Relaxed crystal structures

Be8Ge8SbAs3P12 (C2), relaxed in r2SCANh:
{"group": "C2", "cell": {"a": 10.522, "b": 10.514, "c": 11.773, "beta": 116.47}, "sites": [["Be", "4c", 0.064, 0, 0.3705], ["Be", "4c", 0.0646, 0.7501, 0.8721], ["Be", "4c", 0.0677, 0.2584, 0.8631], ["Be", "4c", 0.0682, 0.5023, 0.3756], ["Ge", "4c", 0.1905, 0.495, 0.1258], ["Ge", "4c", 0.1904, 0.7449, 0.6273], ["Ge", "4c", 0.1909, 0.2422, 0.6236], ["Ge", "4c", 0.1984, 0.99, 0.1327], ["Sb", "2a", 0, 0.1426, 0], ["As", "2a", 0, 0.6369, 0], ["As", "2b", 0, 0.3855, 0.5], ["As", "2b", 0, 0.8869, 0.5], ["P", "4c", 0.1094, 0.6221, 0.7475], ["P", "4c", 0.1147, 0.1225, 0.7484], ["P", "4c", 0.1151, 0.8697, 0.2519], ["P", "4c", 0.1155, 0.3757, 0.2527], ["P", "4c", 0.2481, 0.1092, 0.4959], ["P", "4c", 0.2497, 0.3594, 0.999]]}

Be8PbGe7As4P12 (P1), relaxed in r2SCANh:
{"group": "P1", "cell": {"a": 7.452, "b": 11.806, "c": 7.452, "alpha": 71.57, "beta": 89.95, "gamma": 71.62}, "sites": [["Be", "1a", 0.5652, 0.1281, 0.5646], ["Be", "1a", 0.1881, 0.3736, 0.6876], ["Be", "1a", 0.3128, 0.6327, 0.8121], ["Be", "1a", 0.9332, 0.8664, 0.9399], ["Be", "1a", 0.0669, 0.1246, 0.0657], ["Be", "1a", 0.6804, 0.3734, 0.1794], ["Be", "1a", 0.8192, 0.6197, 0.3182], ["Be", "1a", 0.4427, 0.866, 0.433], ["Pb", "1a", 0.067, 0.1241, 0.5539], ["Ge", "1a", 0.6919, 0.3747, 0.6864], ["Ge", "1a", 0.8168, 0.6242, 0.8033], ["Ge", "1a", 0.453, 0.8688, 0.9397], ["Ge", "1a", 0.5667, 0.1244, 0.0532], ["Ge", "1a", 0.2015, 0.3745, 0.1802], ["Ge", "1a", 0.3166, 0.6244, 0.3029], ["Ge", "1a", 0.9464, 0.8684, 0.4314], ["As", "1a", 0.1201, -0.014, 0.9107], ["As", "1a", 0.8671, 0.4959, 0.1352], ["As", "1a", 0.6154, -0.0013, 0.3853], ["As", "1a", 0.362, 0.5039, 0.6382], ["P", "1a", 0.1493, -0.0142, 0.3464], ["P", "1a", 0.7186, 0.2599, 0.4793], ["P", "1a", 0.7652, 0.2475, 0.008], ["P", "1a", 0.8921, 0.4963, 0.6124], ["P", "1a", 0.4949, 0.7496, 0.7352], ["P", "1a", 0.5234, 0.7426, 0.2603], ["P", "1a", 0.6413, -0.0012, 0.8596], ["P", "1a", 0.2446, 0.2475, 0.9864], ["P", "1a", 0.279, 0.26, 0.5035], ["P", "1a", 0.3897, 0.5035, 0.1015], ["P", "1a", 0.9911, 0.7425, 0.2376], ["P", "1a", 0.0127, 0.7497, 0.7562]]}

MgBe7Ge8As4P12 (P1), relaxed in r2SCANh:
{"group": "P1", "cell": {"a": 7.48, "b": 11.819, "c": 7.474, "alpha": 71.65, "beta": 89.89, "gamma": 71.54}, "sites": [["Mg", "1a", 0.5652, 0.1295, 0.5664], ["Be", "1a", 0.1792, 0.376, 0.6888], ["Be", "1a", 0.3152, 0.6279, 0.8146], ["Be", "1a", 0.9449, 0.8668, 0.9416], ["Be", "1a", 0.065, 0.1281, 0.0646], ["Be", "1a", 0.6863, 0.3764, 0.1753], ["Be", "1a", 0.8149, 0.6282, 0.3149], ["Be", "1a", 0.4302, 0.8677, 0.4338], ["Ge", "1a", 0.0648, 0.129, 0.5507], ["Ge", "1a", 0.7009, 0.3772, 0.6864], ["Ge", "1a", 0.8122, 0.6335, 0.7989], ["Ge", "1a", 0.4442, 0.8698, 0.9415], ["Ge", "1a", 0.5669, 0.1238, 0.0552], ["Ge", "1a", 0.1897, 0.3775, 0.1769], ["Ge", "1a", 0.3188, 0.6199, 0.3063], ["Ge", "1a", 0.9527, 0.8707, 0.4315], ["As", "1a", 0.1139, 0.0015, 0.8847], ["As", "1a", 0.86, 0.5061, 0.1264], ["As", "1a", 0.6194, -0.0139, 0.3758], ["As", "1a", 0.3667, 0.4979, 0.6386], ["P", "1a", 0.1398, 0.0012, 0.3575], ["P", "1a", 0.7564, 0.2655, 0.4752], ["P", "1a", 0.7657, 0.2488, 0.007], ["P", "1a", 0.8893, 0.5056, 0.6116], ["P", "1a", 0.4892, 0.7517, 0.7355], ["P", "1a", 0.5115, 0.7445, 0.2614], ["P", "1a", 0.6505, -0.0161, 0.8879], ["P", "1a", 0.2426, 0.2487, 0.9858], ["P", "1a", 0.2366, 0.2652, 0.4995], ["P", "1a", 0.3902, 0.4984, 0.1073], ["P", "1a", 1.0008, 0.7446, 0.238], ["P", "1a", 0.0164, 0.7517, 0.7552]]}

Be8Ge7CAs4P12 (P1), relaxed in r2SCANh:
{"group": "P1", "cell": {"a": 7.311, "b": 11.524, "c": 7.318, "alpha": 71.56, "beta": 89.89, "gamma": 71.5}, "sites": [["Be", "1a", 0.5652, 0.1281, 0.5646], ["Be", "1a", 0.1777, 0.3669, 0.6802], ["Be", "1a", 0.3208, 0.6174, 0.8207], ["Be", "1a", 0.9389, 0.8794, 0.9237], ["Be", "1a", 0.0633, 0.1323, 0.0663], ["Be", "1a", 0.6971, 0.3675, 0.1954], ["Be", "1a", 0.8082, 0.6431, 0.3086], ["Be", "1a", 0.4218, 0.8811, 0.4414], ["C", "1a", 0.0638, 0.1302, 0.5489], ["Ge", "1a", 0.7092, 0.37, 0.679], ["Ge", "1a", 0.8146, 0.6292, 0.8015], ["Ge", "1a", 0.4371, 0.8805, 0.9246], ["Ge", "1a", 0.5648, 0.129, 0.0517], ["Ge", "1a", 0.1899, 0.3705, 0.1937], ["Ge", "1a", 0.3152, 0.6286, 0.3024], ["Ge", "1a", 0.9515, 0.8818, 0.4403], ["As", "1a", 0.1038, 0.0203, 0.8445], ["As", "1a", 0.8586, 0.5073, 0.1375], ["As", "1a", 0.6127, 0.001, 0.3877], ["As", "1a", 0.3681, 0.4904, 0.6323], ["P", "1a", 0.1302, 0.0226, 0.3838], ["P", "1a", 0.7869, 0.2333, 0.4928], ["P", "1a", 0.7664, 0.2534, 0.0073], ["P", "1a", 0.8905, 0.5065, 0.6012], ["P", "1a", 0.4882, 0.7483, 0.7354], ["P", "1a", 0.5007, 0.7627, 0.2547], ["P", "1a", 0.6419, 0.0012, 0.8561], ["P", "1a", 0.238, 0.2532, 0.9832], ["P", "1a", 0.2369, 0.2332, 0.5161], ["P", "1a", 0.3967, 0.4916, 0.1218], ["P", "1a", 0.995, 0.7628, 0.2294], ["P", "1a", 0.0215, 0.7482, 0.7609]]}

Be8Ge8BiAs3P12 (C2), relaxed in r2SCANh:
{"group": "C2", "cell": {"a": 10.545, "b": 10.53, "c": 11.8, "beta": 116.48}, "sites": [["Be", "4c", 0.0638, 0, 0.3701], ["Be", "4c", 0.0642, 0.7503, 0.8719], ["Be", "4c", 0.0693, 0.5033, 0.3769], ["Be", "4c", 0.0697, 0.2623, 0.8585], ["Ge", "4c", 0.1902, 0.4956, 0.1253], ["Ge", "4c", 0.19, 0.7453, 0.6276], ["Ge", "4c", 0.1913, 0.242, 0.6225], ["Ge", "4c", 0.1997, 0.99, 0.1344], ["Bi", "2a", 0, 0.1493, 0], ["As", "2a", 0, 0.6374, 0], ["As", "2b", 0, 0.3853, 0.5], ["As", "2b", 0, 0.8873, 0.5], ["P", "4c", 0.1081, 0.6223, 0.7467], ["P", "4c", 0.1153, 0.1228, 0.7475], ["P", "4c", 0.1156, 0.8694, 0.2523], ["P", "4c", 0.1165, 0.3772, 0.2538], ["P", "4c", 0.2475, 0.1096, 0.4943], ["P", "4c", 0.2498, 0.8601, 0.0014]]}

Be8Ge8As3P12N (C2), relaxed in r2SCANh:
{"group": "C2", "cell": {"a": 10.331, "b": 10.333, "c": 11.501, "beta": 116.61}, "sites": [["Be", "4c", 0.0515, 0, 0.3985], ["Be", "4c", 0.0555, 0.2725, 0.86], ["Be", "4c", 0.0664, 0.5297, 0.3715], ["Be", "4c", 0.0682, 0.7803, 0.8756], ["Ge", "4c", 0.168, 0.7846, 0.6097], ["Ge", "4c", 0.1898, 0.0269, 0.1356], ["Ge", "4c", 0.1914, 0.5199, 0.1233], ["Ge", "4c", 0.1927, 0.2696, 0.6285], ["As", "2a", 0, 0.168, 0], ["As", "2a", 0, 0.665, 0], ["As", "2b", 0, 0.4141, 0.5], ["P", "4c", 0.1068, 0.1379, 0.7409], ["P", "4c", 0.1088, 0.6559, 0.7454], ["P", "4c", 0.1086, 0.8988, 0.2561], ["P", "4c", 0.1247, 0.3996, 0.257], ["P", "4c", 0.244, 0.3866, 0.9871], ["P", "4c", 0.2496, 0.6371, 0.4998], ["N", "2b", 0, 0.8969, 0.5]]}

Be8SnGe7As4P12 (P1), relaxed in r2SCANh:
{"group": "P1", "cell": {"a": 7.441, "b": 11.778, "c": 7.435, "alpha": 71.59, "beta": 89.94, "gamma": 71.59}, "sites": [["Be", "1a", 0.5652, 0.1281, 0.5646], ["Be", "1a", 0.1875, 0.3731, 0.6867], ["Be", "1a", 0.3134, 0.6315, 0.8127], ["Be", "1a", 0.9339, 0.8679, 0.9386], ["Be", "1a", 0.0665, 0.1255, 0.0652], ["Be", "1a", 0.6815, 0.3729, 0.1808], ["Be", "1a", 0.818, 0.622, 0.3172], ["Be", "1a", 0.4405, 0.8675, 0.4331], ["Sn", "1a", 0.0666, 0.1247, 0.5531], ["Ge", "1a", 0.6933, 0.3743, 0.6859], ["Ge", "1a", 0.8165, 0.6247, 0.8031], ["Ge", "1a", 0.4515, 0.87, 0.9381], ["Ge", "1a", 0.5665, 0.1248, 0.053], ["Ge", "1a", 0.2003, 0.3742, 0.181], ["Ge", "1a", 0.3164, 0.6248, 0.3028], ["Ge", "1a", 0.9465, 0.8696, 0.432], ["As", "1a", 0.1185, -0.0098, 0.9028], ["As", "1a", 0.8662, 0.4968, 0.1354], ["As", "1a", 0.6149, -0.0012, 0.3856], ["As", "1a", 0.3625, 0.5027, 0.6378], ["P", "1a", 0.1468, -0.0102, 0.35], ["P", "1a", 0.7258, 0.2567, 0.481], ["P", "1a", 0.7653, 0.248, 0.008], ["P", "1a", 0.892, 0.4971, 0.6112], ["P", "1a", 0.4942, 0.7496, 0.7348], ["P", "1a", 0.5212, 0.7445, 0.2595], ["P", "1a", 0.6415, -0.0011, 0.8591], ["P", "1a", 0.2439, 0.2481, 0.9856], ["P", "1a", 0.2748, 0.2567, 0.5046], ["P", "1a", 0.3901, 0.5024, 0.1033], ["P", "1a", 0.9914, 0.7444, 0.2367], ["P", "1a", 0.0133, 0.7497, 0.7567]]}

Be8Ge7SiAs4P12 (P1), relaxed in r2SCANh:
{"group": "P1", "cell": {"a": 7.384, "b": 11.68, "c": 7.39, "alpha": 71.58, "beta": 89.93, "gamma": 71.57}, "sites": [["Be", "1a", 0.5652, 0.1281, 0.5646], ["Be", "1a", 0.1846, 0.3711, 0.6839], ["Be", "1a", 0.3159, 0.6269, 0.8154], ["Be", "1a", 0.936, 0.8731, 0.9336], ["Be", "1a", 0.0649, 0.1287, 0.0646], ["Be", "1a", 0.6865, 0.3712, 0.1862], ["Be", "1a", 0.8142, 0.6302, 0.3138], ["Be", "1a", 0.4333, 0.8732, 0.4352], ["Si", "1a", 0.0654, 0.1272, 0.552], ["Ge", "1a", 0.6989, 0.3732, 0.6836], ["Ge", "1a", 0.8156, 0.627, 0.8023], ["Ge", "1a", 0.446, 0.8748, 0.9326], ["Ge", "1a", 0.5656, 0.1269, 0.0523], ["Ge", "1a", 0.1962, 0.3733, 0.1848], ["Ge", "1a", 0.3156, 0.6269, 0.3025], ["Ge", "1a", 0.9476, 0.8748, 0.4349], ["As", "1a", 0.1125, 0.0039, 0.8785], ["As", "1a", 0.8629, 0.5011, 0.136], ["As", "1a", 0.6134, 0.0003, 0.386], ["As", "1a", 0.3644, 0.4989, 0.6354], ["P", "1a", 0.1392, 0.0039, 0.3623], ["P", "1a", 0.7492, 0.2471, 0.4864], ["P", "1a", 0.7654, 0.2506, 0.0077], ["P", "1a", 0.8916, 0.501, 0.6073], ["P", "1a", 0.4914, 0.75, 0.7345], ["P", "1a", 0.5133, 0.7519, 0.257], ["P", "1a", 0.6419, 0.0003, 0.858], ["P", "1a", 0.2415, 0.2505, 0.9841], ["P", "1a", 0.261, 0.2471, 0.5084], ["P", "1a", 0.3921, 0.499, 0.1101], ["P", "1a", 0.9923, 0.7518, 0.234], ["P", "1a", 0.016, 0.7501, 0.7583]]}
